Relaxed structures from a DFT study of Fe on W's site at the 1/2⟨111⟩ edge dislocation in W (Im-3m)

They can include metastable forms and reference structures, such as a clean host or a free molecule. Learned potentials proposed many of the starting structures, and made any amorphous part.

The defect in the dipole's cell (FeW608, net moment 2.2 μB), relaxed in PBEsol with the first 428 atoms held:
609
Lattice="39.8148 0 0 0.4843 31.2347 -2.5757 0 0 7.7272" pbc="T T T"
W 0.711 15.689 -1.291
W 3.355 15.82 -1.294
W 16.659 15.759 -1.286
W 6.01 15.929 -1.294
W 14.012 15.882 -1.284
W 8.679 15.984 -1.291
W 11.351 15.967 -1.287
W 0.592 20.234 -1.29
W 3.272 20.339 -1.292
W 16.762 20.297 -1.286
W 5.967 20.417 -1.292
W 11.377 20.444 -1.288
W 14.076 20.389 -1.286
W 8.672 20.455 -1.29
W 0.388 24.712 -1.285
W 3.152 24.807 -1.289
W 16.925 24.777 -1.291
W 5.909 24.88 -1.291
W 8.663 24.918 -1.29
W 11.415 24.911 -1.289
W 14.168 24.861 -1.289
W 22.781 28.905 -1.29
W 19.92 29.047 -1.291
W 37.164 28.962 -1.287
W 40.011 29.091 -1.287
W 3.028 29.21 -1.289
W 17.08 29.177 -1.29
W 5.849 29.31 -1.29
W 14.257 29.289 -1.29
W 8.653 29.368 -1.291
W 11.45 29.361 -1.29
W 5.374 9.097 -0.057
W 7.901 9.272 -0.063
W 0.574 0.068 -0.001
W 17.627 0.074 -0.002
W 3.426 0.197 -0.001
W 14.772 0.211 -0.003
W 6.273 0.311 -0.003
W 11.928 0.324 0
W 9.102 0.365 -0.002
W 26.237 4.12 -0.001
W 29.012 4.095 0
W 31.789 4.123 0.001
W 23.455 4.192 0
W 34.573 4.195 0
W 20.657 4.295 0.002
W 37.372 4.295 -0.003
W 0.37 4.408 -0.006
W 17.84 4.415 0.005
W 3.21 4.536 -0.01
W 14.991 4.553 0.006
W 6.105 4.687 -0.01
W 12.079 4.715 -0.001
W 9.093 4.819 0
W 23.569 8.638 -0.002
W 26.292 8.576 -0.002
W 29.019 8.553 -0.001
W 31.748 8.574 0.001
W 34.474 8.634 0.002
W 20.855 8.729 0.001
W 37.193 8.722 -0.002
W 18.154 8.838 0.008
W 39.901 8.827 -0.008
W 2.76 8.949 -0.023
W 15.489 8.968 0.026
W 10.375 9.293 0.041
W 18.364 13.384 -0.001
W 39.701 13.363 0
W 2.523 13.502 -0.004
W 15.731 13.528 0.002
W 5.157 13.643 -0.005
W 7.801 13.742 -0.004
W 13.098 13.666 0.002
W 10.452 13.753 0
W 2.43 18.047 -0.005
W 5.097 18.148 -0.005
W 15.82 18.071 0.002
W 7.779 18.21 -0.003
W 10.468 18.217 0
W 13.151 18.166 0.002
W 2.308 22.552 -0.002
W 5.031 22.632 -0.004
W 15.933 22.578 -0.001
W 7.758 22.681 -0.003
W 10.486 22.687 -0.001
W 13.212 22.651 0
W 18.875 26.91 -0.005
W 39.164 26.873 0.003
W 2.158 26.983 0
W 16.072 27.02 -0.002
W 4.952 27.076 -0.002
W 7.733 27.134 -0.003
W 10.508 27.145 -0.002
W 13.285 27.104 -0.001
W 27.611 30.897 -0.001
W 30.434 30.887 0.001
W 24.773 30.992 0
W 33.269 30.965 0
W 21.919 31.124 0
W 36.119 31.087 -0.002
W 38.972 31.217 -0.001
W 12.895 9.13 0.063
W 7.845 6.914 1.249
W 25.276 1.925 1.288
W 28.078 1.872 1.288
W 30.875 1.887 1.288
W 22.458 2.027 1.288
W 33.685 1.962 1.288
W 36.509 2.071 1.286
W 19.623 2.152 1.289
W 39.346 2.193 1.285
W 2.385 2.325 1.284
W 16.77 2.29 1.288
W 13.895 2.44 1.286
W 5.261 2.468 1.286
W 8.141 2.579 1.282
W 11.014 2.568 1.288
W 28.098 6.325 1.287
W 30.85 6.332 1.288
W 22.591 6.436 1.289
W 25.346 6.362 1.287
W 33.605 6.383 1.288
W 19.829 6.534 1.292
W 36.365 6.465 1.286
W 17.058 6.646 1.3
W 39.13 6.564 1.281
W 2.091 6.674 1.271
W 4.908 6.789 1.259
W 14.248 6.765 1.31
W 11.331 6.902 1.325
W 36.219 10.936 1.29
W 20.054 11.022 1.287
W 38.894 11.047 1.287
W 17.401 11.149 1.293
W 1.731 11.175 1.279
W 4.355 11.326 1.27
W 14.775 11.3 1.302
W 6.958 11.479 1.267
W 9.565 11.543 1.288
W 12.173 11.461 1.306
W 1.592 15.734 1.284
W 17.539 15.714 1.289
W 14.896 15.844 1.292
W 4.239 15.86 1.281
W 12.24 15.945 1.29
W 6.899 15.955 1.283
W 9.57 15.986 1.287
W 1.483 20.271 1.284
W 17.653 20.261 1.288
W 4.169 20.369 1.283
W 6.868 20.435 1.285
W 12.278 20.431 1.289
W 14.973 20.361 1.29
W 9.574 20.457 1.287
W 1.309 24.746 1.289
W 17.845 24.745 1.283
W 4.072 24.835 1.286
W 15.086 24.836 1.286
W 6.828 24.898 1.285
W 9.58 24.921 1.286
W 12.332 24.899 1.287
W 35.253 28.87 1.289
W 20.871 29.001 1.285
W 38.115 29.006 1.289
W 1.141 29.131 1.288
W 18.025 29.135 1.285
W 3.97 29.246 1.286
W 6.786 29.336 1.285
W 12.383 29.343 1.285
W 15.196 29.255 1.286
W 9.586 29.374 1.285
W 3.644 8.994 2.544
W 6.228 9.16 2.504
W 8.746 9.3 2.54
W 18.579 0.028 2.575
W 1.525 0.112 2.575
W 4.377 0.238 2.574
W 15.724 0.166 2.573
W 7.218 0.338 2.571
W 12.874 0.291 2.574
W 10.042 0.362 2.574
W 27.163 4.106 2.575
W 29.937 4.099 2.576
W 32.716 4.143 2.576
W 24.384 4.164 2.575
W 35.505 4.226 2.575
W 21.591 4.258 2.577
W 38.308 4.331 2.572
W 1.313 4.449 2.568
W 18.781 4.373 2.579
W 15.946 4.505 2.583
W 4.167 4.583 2.566
W 7.089 4.737 2.574
W 13.058 4.661 2.581
W 10.076 4.81 2.566
W 24.476 8.614 2.573
W 27.2 8.563 2.574
W 29.928 8.555 2.576
W 32.656 8.59 2.577
W 21.758 8.696 2.575
W 35.381 8.661 2.577
W 19.052 8.8 2.581
W 38.098 8.755 2.572
W 0.982 8.865 2.564
W 16.375 8.921 2.593
W 13.754 9.07 2.625
W 11.222 9.255 2.642
W 19.244 13.339 2.574
W 37.936 13.276 2.577
W 0.766 13.408 2.574
W 16.608 13.479 2.577
W 3.401 13.55 2.571
W 13.976 13.623 2.578
W 6.037 13.683 2.571
W 11.336 13.732 2.577
W 8.685 13.758 2.573
W 0.66 17.966 2.572
W 16.705 18.033 2.577
W 3.317 18.084 2.57
W 14.043 18.138 2.578
W 5.99 18.174 2.571
W 8.675 18.219 2.573
W 11.364 18.205 2.576
W 0.498 22.487 2.577
W 16.838 22.548 2.574
W 3.215 22.581 2.572
W 14.12 22.63 2.576
W 5.939 22.653 2.572
W 8.667 22.688 2.573
W 11.395 22.68 2.575
W 19.814 26.871 2.57
W 40.102 26.911 2.577
W 3.09 27.016 2.574
W 17.005 26.986 2.572
W 5.88 27.1 2.573
W 8.658 27.144 2.573
W 11.433 27.137 2.574
W 14.212 27.08 2.574
W 28.553 30.881 2.576
W 31.377 30.904 2.578
W 25.72 30.953 2.575
W 34.218 31.004 2.575
W 22.871 31.078 2.576
W 37.07 31.13 2.574
W 20.015 31.216 2.575
W 3.022 6.712 3.841
W 5.87 6.835 3.829
W 5.223 11.382 3.842
W 7.826 11.514 3.846
W 26.212 1.9 3.864
W 29.01 1.869 3.864
W 31.81 1.906 3.864
W 23.399 1.989 3.863
W 34.625 1.996 3.863
W 20.57 2.109 3.864
W 37.454 2.111 3.861
W 0.48 2.236 3.86
W 17.724 2.243 3.864
W 3.342 2.372 3.86
W 14.856 2.39 3.862
W 6.223 2.512 3.862
W 11.973 2.532 3.86
W 9.099 2.584 3.859
W 26.263 6.345 3.862
W 29.015 6.322 3.863
W 31.768 6.345 3.864
W 23.51 6.408 3.863
W 34.524 6.407 3.863
W 20.75 6.499 3.866
W 37.286 6.497 3.86
W 0.238 6.599 3.854
W 17.984 6.607 3.872
W 15.193 6.724 3.884
W 8.96 6.919 3.85
W 12.319 6.864 3.899
W 20.943 10.983 3.861
W 37.113 10.971 3.865
W 18.283 11.105 3.866
W 39.78 11.088 3.86
W 2.609 11.222 3.852
W 15.648 11.246 3.874
W 13.041 11.413 3.883
W 10.437 11.53 3.874
W 39.646 15.643 3.862
W 18.419 15.668 3.863
W 2.473 15.778 3.858
W 15.778 15.802 3.867
W 5.124 15.897 3.857
W 13.127 15.916 3.867
W 7.788 15.974 3.86
W 10.46 15.981 3.864
W 2.377 20.306 3.859
W 15.868 20.331 3.865
W 5.068 20.395 3.859
W 7.77 20.447 3.861
W 13.178 20.412 3.865
W 10.476 20.453 3.863
W 18.767 24.71 3.857
W 39.28 24.678 3.868
W 2.231 24.778 3.863
W 16.005 24.808 3.861
W 4.99 24.859 3.861
W 7.746 24.911 3.861
W 10.498 24.919 3.862
W 13.25 24.882 3.862
W 36.209 28.917 3.865
W 21.824 28.954 3.861
W 39.063 29.049 3.864
W 18.971 29.092 3.86
W 2.086 29.171 3.863
W 16.137 29.217 3.861
W 4.91 29.28 3.861
W 13.319 29.319 3.861
W 7.72 29.356 3.861
W 10.518 29.371 3.861
W 16.676 0.12 5.149
W 5.325 0.277 5.149
W 13.822 0.253 5.149
W 8.161 0.356 5.148
W 36.438 4.259 5.149
W 39.246 4.369 5.146
W 2.259 4.491 5.142
W 5.133 4.634 5.141
W 11.078 4.768 5.137
W 25.384 8.593 5.149
W 39.001 8.79 5.146
W 1.873 8.905 5.135
W 4.513 9.043 5.108
W 7.064 9.223 5.073
W 20.125 13.295 5.148
W 1.645 13.455 5.149
W 4.278 13.598 5.146
W 6.918 13.717 5.147
W 1.544 18.008 5.147
W 4.206 18.118 5.146
W 6.884 18.195 5.147
W 17.742 22.515 5.148
W 4.122 22.608 5.147
W 6.848 22.669 5.148
W 20.755 26.829 5.144
W 17.939 26.949 5.147
W 6.806 27.119 5.148
W 9.583 27.148 5.149
W 15.141 27.052 5.149
W 39.438 0.025 5.15
W 2.475 0.155 5.151
W 10.984 0.347 5.151
W 25.311 4.14 5.151
W 28.088 4.098 5.151
W 30.863 4.108 5.152
W 22.524 4.224 5.152
W 33.644 4.167 5.151
W 19.72 4.334 5.154
W 16.896 4.459 5.158
W 14.028 4.606 5.156
W 8.095 4.783 5.159
W 28.11 8.556 5.15
W 30.838 8.562 5.152
W 33.565 8.611 5.153
W 22.663 8.666 5.15
W 36.287 8.69 5.151
W 19.952 8.763 5.154
W 17.263 8.878 5.163
W 14.616 9.017 5.187
W 12.057 9.2 5.225
W 9.556 9.3 5.156
W 38.819 13.319 5.152
W 17.486 13.431 5.151
W 14.854 13.577 5.154
W 12.218 13.703 5.154
W 9.568 13.762 5.15
W 17.589 17.992 5.153
W 14.932 18.106 5.154
W 9.572 18.221 5.15
W 12.259 18.189 5.153
W 1.403 22.52 5.151
W 15.027 22.606 5.151
W 9.577 22.69 5.15
W 12.304 22.668 5.151
W 38.225 26.834 5.155
W 1.223 26.947 5.152
W 4.022 27.047 5.15
W 12.358 27.123 5.15
W 26.667 30.92 5.15
W 29.493 30.878 5.151
W 32.322 30.931 5.152
W 23.822 31.034 5.152
W 35.168 31.045 5.15
W 20.968 31.17 5.151
W 38.021 31.173 5.15
W 27.145 1.883 6.44
W 29.943 1.875 6.44
W 32.746 1.932 6.439
W 24.338 1.955 6.439
W 35.567 2.032 6.438
W 21.515 2.067 6.44
W 18.675 2.197 6.44
W 38.399 2.151 6.436
W 1.431 2.28 6.436
W 15.814 2.339 6.439
W 4.301 2.42 6.437
W 12.933 2.49 6.436
W 7.182 2.55 6.436
W 10.057 2.582 6.439
W 27.181 6.332 6.438
W 29.933 6.325 6.439
W 24.428 6.383 6.439
W 32.686 6.362 6.44
W 35.444 6.435 6.438
W 21.671 6.467 6.441
W 38.208 6.53 6.435
W 1.163 6.636 6.426
W 18.907 6.569 6.446
W 3.961 6.749 6.413
W 6.849 6.882 6.393
W 21.835 10.947 6.436
W 38.005 11.008 6.439
W 0.849 11.131 6.433
W 19.167 11.063 6.44
W 16.523 11.196 6.447
W 3.483 11.273 6.424
W 6.089 11.435 6.417
W 8.694 11.537 6.429
W 16.128 6.685 6.456
W 13.293 6.811 6.466
W 10.273 6.922 6.451
W 13.906 11.357 6.457
W 11.304 11.501 6.455
W 27.308 19.739 -1.329
W 29.895 19.706 -1.294
W 32.496 19.805 -1.265
W 24.701 19.889 -1.309
W 22.081 20.049 -1.3
W 35.106 19.97 -1.274
W 37.744 20.111 -1.283
W 19.434 20.182 -1.291
W 28.311 24.302 -1.309
W 25.303 24.43 -1.316
W 34.631 24.491 -1.264
W 22.47 24.558 -1.307
W 37.43 24.605 -1.277
W 19.69 24.673 -1.297
W 28.538 28.657 -1.29
W 31.41 28.689 -1.287
W 25.664 28.752 -1.287
W 34.292 28.82 -1.287
W 31.733 24.353 -1.248
W 26.549 22.041 -0.08
W 29.024 13.025 -0.001
W 23.666 13.14 -0.005
W 26.339 13.06 -0.004
W 31.711 13.052 0.003
W 34.388 13.127 0.003
W 37.051 13.236 0.002
W 21.008 13.254 -0.004
W 26.386 17.547 -0.006
W 29.028 17.488 0
W 31.673 17.53 0.005
W 34.313 17.646 0.006
W 23.749 17.67 -0.007
W 21.116 17.815 -0.003
W 36.948 17.789 0.002
W 18.474 17.949 0.001
W 39.591 17.923 -0.002
W 29.044 21.929 -0.009
W 23.988 22.227 -0.04
W 34.078 22.198 0.044
W 36.719 22.336 0.016
W 21.339 22.366 -0.015
W 18.646 22.48 -0.005
W 39.409 22.451 0.004
W 27.519 26.47 0.01
W 30.492 26.45 -0.009
W 24.57 26.636 -0.006
W 33.456 26.604 0.006
W 36.334 26.75 0.007
W 21.701 26.784 -0.008
W 31.528 22.013 0.082
W 25.419 10.833 1.284
W 28.12 10.793 1.286
W 30.826 10.797 1.288
W 33.527 10.85 1.291
W 22.729 10.915 1.284
W 25.475 15.336 1.284
W 28.137 15.269 1.286
W 30.807 15.272 1.29
W 22.821 15.445 1.281
W 33.469 15.35 1.294
W 36.121 15.466 1.292
W 20.18 15.577 1.285
W 38.764 15.599 1.288
W 28.169 19.716 1.292
W 30.757 19.724 1.326
W 25.569 19.831 1.265
W 33.365 19.86 1.309
W 22.958 19.999 1.275
W 35.982 20.02 1.3
W 20.318 20.139 1.283
W 38.627 20.154 1.29
W 29.614 24.305 1.303
W 26.283 24.376 1.253
W 32.721 24.402 1.319
W 23.406 24.519 1.265
W 35.57 24.53 1.308
W 20.614 24.636 1.277
W 38.356 24.642 1.296
W 26.623 28.71 1.288
W 29.496 28.655 1.29
W 32.37 28.727 1.287
W 23.74 28.853 1.287
W 27.382 21.976 2.507
W 24.852 22.176 2.523
W 27.233 13.041 2.573
W 29.92 13.029 2.577
W 24.555 13.109 2.571
W 32.606 13.071 2.579
W 21.892 13.213 2.572
W 35.278 13.16 2.579
W 27.276 17.531 2.58
W 29.905 17.501 2.586
W 24.628 17.625 2.57
W 32.551 17.566 2.584
W 35.19 17.694 2.581
W 21.994 17.768 2.572
W 37.828 17.835 2.577
W 19.356 17.906 2.576
W 29.85 21.901 2.63
W 32.356 22.077 2.65
W 34.945 22.246 2.608
W 22.228 22.322 2.556
W 19.548 22.443 2.568
W 37.611 22.376 2.587
W 28.518 26.426 2.584
W 31.501 26.498 2.575
W 25.539 26.58 2.569
W 22.651 26.738 2.567
W 34.424 26.657 2.583
W 37.281 26.792 2.582
W 26.462 19.781 3.838
W 23.838 19.947 3.846
W 27.266 24.33 3.832
W 24.35 24.477 3.839
W 21.54 24.597 3.849
W 26.318 10.815 3.86
W 29.022 10.788 3.863
W 31.727 10.81 3.865
W 23.624 10.883 3.86
W 34.426 10.875 3.866
W 26.36 15.304 3.858
W 29.027 15.265 3.863
W 31.694 15.293 3.867
W 23.704 15.404 3.857
W 34.354 15.385 3.869
W 21.06 15.532 3.86
W 37.002 15.51 3.866
Fe 29.032 19.662 3.861
W 31.603 19.76 3.888
W 34.226 19.917 3.882
W 21.205 20.095 3.856
W 36.857 20.067 3.871
W 18.546 20.222 3.863
W 39.515 20.195 3.863
W 30.74 24.314 3.886
W 33.682 24.45 3.89
W 36.502 24.567 3.879
W 27.582 28.673 3.861
W 30.452 28.66 3.868
W 24.701 28.803 3.863
W 33.332 28.772 3.864
W 28.128 13.032 5.149
W 25.446 13.081 5.147
W 22.778 13.175 5.147
W 28.152 17.508 5.141
W 30.782 17.518 5.146
W 25.509 17.585 5.141
W 22.873 17.72 5.145
W 20.236 17.861 5.15
W 28.226 21.91 5.085
W 25.718 22.112 5.083
W 23.116 22.276 5.122
W 20.446 22.405 5.141
W 29.5 26.414 5.148
W 26.516 26.525 5.149
W 23.606 26.69 5.144
W 30.816 13.036 5.153
W 33.497 13.097 5.155
W 36.166 13.197 5.154
W 33.432 17.602 5.156
W 36.069 17.741 5.155
W 38.708 17.879 5.15
W 30.691 21.953 5.212
W 33.215 22.146 5.211
W 35.831 22.292 5.173
W 38.507 22.414 5.158
W 32.484 26.55 5.158
W 35.382 26.705 5.159
W 27.219 10.801 6.437
W 29.924 10.791 6.44
W 32.628 10.827 6.442
W 24.521 10.857 6.435
W 35.323 10.905 6.442
W 27.247 15.28 6.436
W 29.916 15.265 6.44
W 32.581 15.321 6.442
W 24.588 15.368 6.432
W 35.238 15.424 6.445
W 21.94 15.488 6.434
W 19.3 15.623 6.438
W 37.884 15.554 6.441
